Relaxed surfaces of Pd2Cu10AgAu11 (P4/mmm)

Miller indices refer to the conventional cell with roughly a = 5.7 Å, c = 21.6 Å. A slab's termination, or an adsorbate's site, needn't be the most stable one. Unless it was free, the lattice is the bulk crystal's, which may come from another functional.

A (001) slab with O added as an adsorbate (Ag4Au44Cu40OPd8), relaxed in r2SCAN with the first 48 atoms held:
97
Lattice="5.7532 5.7532 0 -5.7532 5.7532 0 0 0 33.7505" pbc="T T F"
Au -1.439 1.439 5.981
Au 1.439 1.439 5.981
Au -4.315 4.315 5.981
Au -1.439 4.315 5.981
Au 1.439 4.315 5.981
Au 4.315 4.315 5.981
Au -1.439 7.192 5.981
Au 1.439 7.192 5.981
Cu 0 0 7.678
Cu -2.877 2.877 7.679
Cu 0 2.877 7.678
Cu 2.877 2.877 7.679
Cu -2.877 5.753 7.678
Cu 0 5.753 7.678
Cu 2.877 5.753 7.678
Cu 0 8.63 7.678
Au -1.438 1.438 9.453
Au 1.438 1.438 9.453
Au -4.315 4.315 9.453
Au -1.438 4.315 9.453
Au 1.438 4.315 9.453
Au 4.315 4.315 9.453
Au -1.438 7.191 9.453
Au 1.438 7.191 9.453
Cu 0 0 11.209
Cu -2.877 2.877 11.209
Cu 0 2.877 11.209
Cu 2.877 2.877 11.209
Cu -2.877 5.753 11.209
Cu 0 5.753 11.209
Cu 2.877 5.753 11.209
Cu 0 8.63 11.209
Au -1.437 1.437 12.967
Au 1.437 1.437 12.967
Au -4.316 4.316 12.967
Au -1.437 4.316 12.967
Au 1.437 4.316 12.967
Au 4.316 4.316 12.967
Au -1.437 7.191 12.967
Au 1.437 7.191 12.967
Cu 0 0 14.736
Cu -2.877 2.877 14.719
Cu 0 2.877 14.729
Cu 2.877 2.877 14.719
Cu -2.877 5.753 14.729
Cu 0 5.753 14.736
Cu 2.877 5.753 14.729
Cu 0 8.63 14.729
Au -1.434 1.434 16.466
Au 1.431 1.436 16.468
Au -4.322 4.322 16.461
Au -1.434 4.322 16.468
Au 1.431 4.322 16.464
Au 4.317 4.322 16.468
Au -1.434 7.188 16.465
Au 1.432 7.187 16.468
Ag -0.004 0.004 18.638
Au -2.883 2.883 18.555
Au -0.004 2.882 18.632
Au 2.871 2.882 18.555
Au -2.885 5.756 18.632
Ag -0.005 5.758 18.635
Au 2.871 5.758 18.632
Au -0.003 8.638 18.632
Cu -1.496 1.496 20.333
Cu 1.485 1.493 20.338
Cu -4.267 4.267 20.344
Cu -1.496 4.272 20.338
Cu 1.48 4.273 20.345
Cu 4.261 4.268 20.338
Cu -1.495 7.248 20.329
Cu 1.482 7.249 20.338
Pd -0.012 0.012 21.82
Pd -0.013 5.767 21.827
Pd -0.012 2.879 21.926
Pd -2.873 5.763 21.932
Pd 2.874 5.765 21.926
Pd -0.01 8.626 21.932
Pd -2.88 2.88 22.05
Pd 2.875 2.878 22.036
Cu 1.364 1.365 23.549
Cu -4.39 4.39 23.536
Cu 1.36 4.393 23.537
Cu 4.388 4.389 23.549
Cu -1.376 1.376 23.584
Cu -1.385 4.387 23.569
Cu -1.38 7.133 23.603
Cu 1.366 7.138 23.569
Au 2.858 2.895 25.142
Au -2.794 2.794 25.201
Au 0.035 2.892 25.203
Au 2.861 5.718 25.203
Au -2.863 5.804 25.234
Au -0.05 8.616 25.234
Ag 0.007 5.747 25.44
Ag -0.052 0.052 25.484
O -4.233 4.233 26.139

A (001) slab with O added as an adsorbate (Ag4Au44Cu40OPd8), relaxed in r2SCAN with the first 48 atoms held:
97
Lattice="5.7532 5.7532 0 -5.7532 5.7532 0 0 0 33.7505" pbc="T T F"
Au -1.439 1.439 5.981
Au 1.439 1.439 5.981
Au -4.315 4.315 5.981
Au -1.439 4.315 5.981
Au 1.439 4.315 5.981
Au 4.315 4.315 5.981
Au -1.439 7.192 5.981
Au 1.439 7.192 5.981
Cu 0 0 7.678
Cu -2.877 2.877 7.679
Cu 0 2.877 7.678
Cu 2.877 2.877 7.679
Cu -2.877 5.753 7.678
Cu 0 5.753 7.678
Cu 2.877 5.753 7.678
Cu 0 8.63 7.678
Au -1.438 1.438 9.453
Au 1.438 1.438 9.453
Au -4.315 4.315 9.453
Au -1.438 4.315 9.453
Au 1.438 4.315 9.453
Au 4.315 4.315 9.453
Au -1.438 7.191 9.453
Au 1.438 7.191 9.453
Cu 0 0 11.209
Cu -2.877 2.877 11.209
Cu 0 2.877 11.209
Cu 2.877 2.877 11.209
Cu -2.877 5.753 11.209
Cu 0 5.753 11.209
Cu 2.877 5.753 11.209
Cu 0 8.63 11.209
Au -1.437 1.437 12.967
Au 1.437 1.437 12.967
Au -4.316 4.316 12.967
Au -1.437 4.316 12.967
Au 1.437 4.316 12.967
Au 4.316 4.316 12.967
Au -1.437 7.191 12.967
Au 1.437 7.191 12.967
Cu 0 0 14.736
Cu -2.877 2.877 14.719
Cu 0 2.877 14.729
Cu 2.877 2.877 14.719
Cu -2.877 5.753 14.729
Cu 0 5.753 14.736
Cu 2.877 5.753 14.729
Cu 0 8.63 14.729
Au -1.434 1.448 16.466
Au 1.432 1.449 16.466
Au -1.434 4.305 16.466
Au 1.432 4.304 16.466
Au -1.434 7.201 16.466
Au 1.432 7.202 16.465
Au -1.434 10.058 16.466
Au 1.432 10.057 16.465
Au -2.882 5.754 18.544
Au 2.871 5.752 18.544
Ag -0.003 0.002 18.559
Au 2.876 2.877 18.639
Ag -0.003 5.751 18.559
Au 2.872 8.63 18.638
Au -0.006 2.877 18.71
Au -0.002 8.63 18.707
Cu -4.273 4.396 20.339
Cu -1.494 4.392 20.334
Cu 1.482 4.384 20.332
Cu 4.269 4.395 20.333
Cu -4.271 7.122 20.332
Cu -1.484 7.111 20.333
Cu 1.48 7.11 20.339
Cu 4.259 7.114 20.334
Pd -0.002 2.877 21.792
Pd -0.004 8.63 21.789
Pd -2.875 8.63 21.9
Pd 2.867 8.63 21.895
Pd -0.009 0.009 21.963
Pd -0.009 5.744 21.963
Pd 2.877 5.742 22.055
Pd -2.876 5.764 22.055
Cu 1.366 7.253 23.532
Cu 1.366 10.007 23.532
Cu -1.369 1.548 23.554
Cu 1.377 1.556 23.573
Cu -1.369 4.205 23.554
Cu 1.377 4.197 23.573
Cu -1.385 7.301 23.565
Cu -1.385 9.959 23.565
Au -2.869 5.736 25.057
Au 2.884 5.771 25.057
Au 2.836 8.63 25.237
Ag -0.001 5.762 25.29
Au 0.045 8.63 25.322
Ag -0.001 11.498 25.29
Au -0.145 2.877 25.448
Au -2.739 8.63 25.405
O 1.435 2.877 26.693

A (001) slab with O added as an adsorbate (Ag4Au44Cu40OPd8), relaxed in r2SCAN with the first 48 atoms held:
97
Lattice="5.7532 5.7532 0 -5.7532 5.7532 0 0 0 33.7505" pbc="T T F"
Ag 0 0 5.895
Ag 0 5.753 5.895
Au -2.877 2.877 6.021
Au 0 2.877 6.031
Au 2.877 2.877 6.021
Au -2.877 5.753 6.031
Au 2.877 5.753 6.031
Au 0 8.63 6.031
Cu -1.423 1.423 7.69
Cu 1.423 1.423 7.69
Cu -4.33 4.33 7.69
Cu -1.423 4.33 7.69
Cu 1.423 4.33 7.69
Cu 4.33 4.33 7.69
Cu -1.423 7.176 7.69
Cu 1.423 7.176 7.69
Pd 0 0 9.329
Pd -2.877 2.877 9.309
Pd 0 2.877 9.324
Pd 2.877 2.877 9.309
Pd -2.877 5.753 9.324
Pd 0 5.753 9.329
Pd 2.877 5.753 9.324
Pd 0 8.63 9.324
Cu -1.436 1.436 10.917
Cu 1.436 1.436 10.917
Cu -4.317 4.317 10.917
Cu -1.436 4.317 10.917
Cu 1.436 4.317 10.917
Cu 4.317 4.317 10.917
Cu -1.436 7.189 10.917
Cu 1.436 7.189 10.917
Au -2.877 2.877 12.624
Au 0 2.877 12.623
Au 2.877 2.877 12.624
Au -2.877 5.753 12.623
Au 2.877 5.753 12.623
Au 0 8.63 12.623
Ag 0 0 12.675
Ag 0 5.753 12.675
Au -1.439 1.439 14.783
Au 1.439 1.439 14.783
Au -4.314 4.314 14.783
Au -1.439 4.314 14.783
Au 1.439 4.314 14.783
Au 4.314 4.314 14.783
Au -1.439 7.192 14.783
Au 1.439 7.192 14.783
Cu -2.875 2.887 16.536
Cu 0 2.885 16.523
Cu 2.875 2.887 16.536
Cu -2.875 5.743 16.525
Cu 0 5.744 16.517
Cu 2.875 5.743 16.525
Cu 0 8.642 16.526
Cu 0 11.494 16.52
Au -4.312 4.315 18.313
Au -1.432 4.315 18.316
Au 1.432 4.315 18.316
Au 4.312 4.315 18.313
Au -4.316 7.189 18.272
Au -1.437 7.191 18.272
Au 1.437 7.191 18.272
Au 4.316 7.189 18.272
Cu 0 0.027 20.053
Cu 0 2.829 20.059
Cu -2.874 5.782 20.053
Cu 0 5.799 20.061
Cu 2.874 5.782 20.053
Cu -2.879 8.599 20.053
Cu 0 8.6 20.052
Cu 2.879 8.599 20.053
Au -1.434 4.313 21.766
Au 1.434 4.313 21.766
Au -1.433 10.067 21.778
Au 1.433 10.067 21.778
Au -4.309 7.178 21.857
Au -1.444 7.203 21.858
Au 1.444 7.203 21.858
Au 4.309 7.178 21.857
Cu 0 2.895 23.554
Cu -2.896 2.955 23.595
Cu 2.896 2.955 23.595
Cu -2.897 5.67 23.595
Cu 0 5.731 23.554
Cu 2.897 5.67 23.595
Cu 0 8.72 23.628
Cu 0 11.413 23.627
Au -1.442 1.456 25.22
Au 1.442 1.456 25.22
Au -1.443 7.169 25.219
Au 1.443 7.169 25.219
Au -1.396 4.313 25.296
Au 1.396 4.313 25.296
Au -4.164 4.311 25.479
Au 4.164 4.311 25.479
O 0 10.073 26.73

A (001) slab with O2H added as an adsorbate (Ag4Au44Cu40HO2Pd8), relaxed in r2SCAN with the first 48 atoms held:
99
Lattice="5.7532 5.7532 0 -5.7532 5.7532 0 0 0 33.7505" pbc="T T F"
Au -1.439 1.439 5.981
Au 1.439 1.439 5.981
Au -4.315 4.315 5.981
Au -1.439 4.315 5.981
Au 1.439 4.315 5.981
Au 4.315 4.315 5.981
Au -1.439 7.192 5.981
Au 1.439 7.192 5.981
Cu 0 0 7.678
Cu -2.877 2.877 7.679
Cu 0 2.877 7.678
Cu 2.877 2.877 7.679
Cu -2.877 5.753 7.678
Cu 0 5.753 7.678
Cu 2.877 5.753 7.678
Cu 0 8.63 7.678
Au -1.438 1.438 9.453
Au 1.438 1.438 9.453
Au -4.315 4.315 9.453
Au -1.438 4.315 9.453
Au 1.438 4.315 9.453
Au 4.315 4.315 9.453
Au -1.438 7.191 9.453
Au 1.438 7.191 9.453
Cu 0 0 11.209
Cu -2.877 2.877 11.209
Cu 0 2.877 11.209
Cu 2.877 2.877 11.209
Cu -2.877 5.753 11.209
Cu 0 5.753 11.209
Cu 2.877 5.753 11.209
Cu 0 8.63 11.209
Au -1.437 1.437 12.967
Au 1.437 1.437 12.967
Au -4.316 4.316 12.967
Au -1.437 4.316 12.967
Au 1.437 4.316 12.967
Au 4.316 4.316 12.967
Au -1.437 7.191 12.967
Au 1.437 7.191 12.967
Cu 0 0 14.736
Cu -2.877 2.877 14.719
Cu 0 2.877 14.729
Cu 2.877 2.877 14.719
Cu -2.877 5.753 14.729
Cu 0 5.753 14.736
Cu 2.877 5.753 14.729
Cu 0 8.63 14.729
Au -1.43 1.439 16.467
Au 1.425 1.439 16.466
Au -1.428 4.316 16.465
Au 1.425 4.316 16.465
Au -1.429 7.191 16.468
Au 1.426 7.191 16.467
Au -1.428 10.068 16.467
Au 1.424 10.068 16.468
Au 2.869 2.878 18.551
Au -2.884 5.753 18.572
Ag -0.007 5.754 18.641
Au 2.869 5.754 18.573
Ag 5.746 5.755 18.643
Au 2.87 8.632 18.551
Au -0.008 2.877 18.69
Au -0.008 8.63 18.696
Cu -4.23 4.308 20.337
Cu -1.546 4.307 20.341
Cu 1.526 4.306 20.34
Cu 4.21 4.308 20.336
Cu -4.229 7.199 20.339
Cu -1.547 7.203 20.338
Cu 1.527 7.206 20.336
Cu 4.209 7.203 20.34
Pd -0.01 2.875 21.831
Pd -0.01 5.758 21.81
Pd 5.741 5.751 21.821
Pd -0.012 8.638 21.835
Pd 2.866 2.875 22.049
Pd -2.887 5.76 22.026
Pd 2.864 5.761 22.021
Pd 2.864 8.63 22.054
Cu -1.328 4.339 23.543
Cu 1.307 4.342 23.542
Cu -1.315 1.4 23.568
Cu 1.291 1.399 23.566
Cu -1.305 7.193 23.567
Cu 1.285 7.194 23.57
Cu -1.32 10.089 23.573
Cu 1.292 10.085 23.576
Au -2.856 2.872 25.127
Au 2.834 2.879 25.12
Au -2.864 5.76 25.104
Au 2.845 5.758 25.113
Au -0.009 2.899 25.296
Ag -0.009 5.723 25.443
Au -0.023 8.556 25.364
Ag -0.017 0.086 25.512
O 0.011 9.968 27.076
O 1.328 9.988 27.692
H 1.213 9.313 28.375

A (001) slab with O2H added as an adsorbate (Ag4Au44Cu40HO2Pd8), relaxed in r2SCAN with the first 48 atoms held:
99
Lattice="5.7532 5.7532 0 -5.7532 5.7532 0 0 0 33.7505" pbc="T T F"
Ag 0 0 5.895
Ag 0 5.753 5.895
Au -2.877 2.877 6.021
Au 0 2.877 6.031
Au 2.877 2.877 6.021
Au -2.877 5.753 6.031
Au 2.877 5.753 6.031
Au 0 8.63 6.031
Cu -1.423 1.423 7.69
Cu 1.423 1.423 7.69
Cu -4.33 4.33 7.69
Cu -1.423 4.33 7.69
Cu 1.423 4.33 7.69
Cu 4.33 4.33 7.69
Cu -1.423 7.176 7.69
Cu 1.423 7.176 7.69
Pd 0 0 9.329
Pd -2.877 2.877 9.309
Pd 0 2.877 9.324
Pd 2.877 2.877 9.309
Pd -2.877 5.753 9.324
Pd 0 5.753 9.329
Pd 2.877 5.753 9.324
Pd 0 8.63 9.324
Cu -1.436 1.436 10.917
Cu 1.436 1.436 10.917
Cu -4.317 4.317 10.917
Cu -1.436 4.317 10.917
Cu 1.436 4.317 10.917
Cu 4.317 4.317 10.917
Cu -1.436 7.189 10.917
Cu 1.436 7.189 10.917
Au -2.877 2.877 12.624
Au 0 2.877 12.623
Au 2.877 2.877 12.624
Au -2.877 5.753 12.623
Au 2.877 5.753 12.623
Au 0 8.63 12.623
Ag 0 0 12.675
Ag 0 5.753 12.675
Au -1.439 1.439 14.783
Au 1.439 1.439 14.783
Au -4.314 4.314 14.783
Au -1.439 4.314 14.783
Au 1.439 4.314 14.783
Au 4.314 4.314 14.783
Au -1.439 7.192 14.783
Au 1.439 7.192 14.783
Cu -2.877 2.892 16.533
Cu 0 2.888 16.522
Cu 2.875 2.892 16.534
Cu -2.878 5.738 16.522
Cu 0 5.74 16.516
Cu 2.876 5.738 16.522
Cu 0 8.642 16.524
Cu 0 11.495 16.518
Au -1.436 4.315 18.316
Au 1.434 4.315 18.319
Au -4.314 7.19 18.268
Au -1.44 7.189 18.264
Au 1.438 7.189 18.266
Au 4.313 7.19 18.266
Au -1.437 10.068 18.311
Au 1.435 10.069 18.312
Cu -0.003 0.042 20.049
Cu -2.877 5.783 20.049
Cu 2.878 5.784 20.048
Cu -2.874 8.597 20.049
Cu -0.002 8.585 20.048
Cu 2.874 8.598 20.049
Cu -0.003 2.832 20.05
Cu -0.003 5.796 20.052
Au -1.44 4.313 21.765
Au 1.437 4.314 21.762
Au -4.31 7.187 21.848
Au -1.43 10.067 21.768
Au 1.426 10.067 21.765
Au -1.445 7.193 21.851
Au 1.443 7.192 21.85
Au 4.306 7.187 21.85
Cu -2.91 2.947 23.585
Cu 0 2.901 23.55
Cu 2.9 2.95 23.584
Cu -2.907 5.674 23.582
Cu 0.003 5.726 23.555
Cu 2.901 5.675 23.591
Cu 0 8.711 23.618
Cu -0.004 11.421 23.615
Au -1.443 1.454 25.225
Au 1.436 1.455 25.222
Au -1.454 7.164 25.214
Au 1.445 7.167 25.23
Au -1.395 4.308 25.297
Au 1.391 4.308 25.306
Au -4.198 4.324 25.404
Au 4.195 4.314 25.407
O 0.011 10.009 27.031
O -0.013 8.694 27.66
H 0.544 8.866 28.431
